Relaxed point defects in Zr2TiC2 (C2/m)

Each is one defect in a periodic cell, named by the atoms that it adds and removes. Nearby atoms may have rearranged, and its site needn't be the most stable one. Unless it was free, the lattice is the bulk crystal's, which may come from another functional.

One interstitial P atom (C32PTi16Zr32), relaxed in r2SCAN with the lattice free:
81
Lattice="-10.422 0 -0.0242 -18.3838 -9.409 -6.0485 18.3838 -9.4091 6.0485" pbc="T T T"
Zr -22.036 -9.394 -5.559
C -16.801 -9.384 -5.48
Zr -24.011 -11.735 -4.562
Zr -18.818 -9.394 -4.538
C -13.755 -9.382 -4.451
C -18.975 -11.742 -4.438
C -18.992 -7.058 -4.448
Ti -20.951 -11.742 -3.62
Ti -15.723 -9.364 -3.622
Ti -20.931 -7.02 -3.637
Ti -13 -14.101 -2.513
Ti -13.026 -9.372 -2.466
Ti -13.021 -4.692 -2.458
Ti -7.843 -11.72 -2.432
Ti -7.831 -7.039 -2.415
C -15.036 -14.101 -1.72
C -9.801 -11.745 -1.609
Zr -4.758 -11.722 -1.558
C -15.001 -9.382 -1.639
C -9.761 -7.075 -1.575
C -14.998 -4.692 -1.63
Zr -9.953 -14.101 -1.52
Zr -9.945 -9.394 -1.51
Zr -4.732 -7.041 -1.514
Zr -9.872 -4.692 -1.321
Zr -11.948 -16.471 -0.565
C -6.762 -16.459 -0.585
C -11.979 -14.101 -0.641
Zr -6.755 -14.101 -0.566
Zr -11.948 -11.731 -0.565
C -6.762 -11.742 -0.585
C -11.969 -9.388 -0.583
C -6.75 -7.043 -0.563
C -6.75 -2.341 -0.563
Zr -6.729 -9.39 -0.534
Zr -1.512 -7.046 -0.477
Zr -6.714 -4.692 -0.521
C -1.536 -4.692 -0.479
Zr -1.512 -2.338 -0.477
Zr -3.703 -14.101 0.311
C -3.643 -16.473 0.479
Zr 1.545 -16.443 0.524
C 1.587 -14.101 0.549
Zr 1.545 -11.759 0.524
C -3.643 -11.729 0.479
Zr -3.652 -9.399 0.49
C -3.615 -7.047 0.546
Zr -3.646 -4.692 0.498
C -3.615 -2.337 0.546
C 1.583 -9.409 0.569
Zr 1.575 -7.067 0.56
Zr 1.575 -2.317 0.56
C 1.615 -4.692 0.651
Zr -5.649 -16.457 1.453
Zr -0.48 -14.101 1.474
Zr -5.649 -11.745 1.453
Zr -0.434 -9.398 1.51
Zr -5.628 -7.058 1.486
C 4.564 -14.101 1.554
C -0.609 -11.734 1.601
C 4.629 -9.411 1.597
C -0.591 -7.051 1.611
Zr -0.42 -4.692 1.582
C 4.635 -4.692 1.587
Ti 2.678 -14.101 2.411
Ti -2.547 -11.773 2.411
Ti 2.661 -9.429 2.426
Ti -2.567 -7.051 2.429
Ti 2.681 -4.692 2.415
P 7.596 -14.101 2.552
Ti 10.553 -11.753 3.634
Ti 5.358 -9.42 3.583
Ti 10.541 -7.073 3.617
C 3.383 -9.411 4.409
C 8.583 -7.048 4.439
Zr 13.652 -11.752 4.535
C 8.622 -11.717 4.473
Zr 8.439 -9.399 4.539
Zr 13.626 -7.07 4.49
C 6.415 -9.405 5.465
Zr 11.654 -9.403 5.515
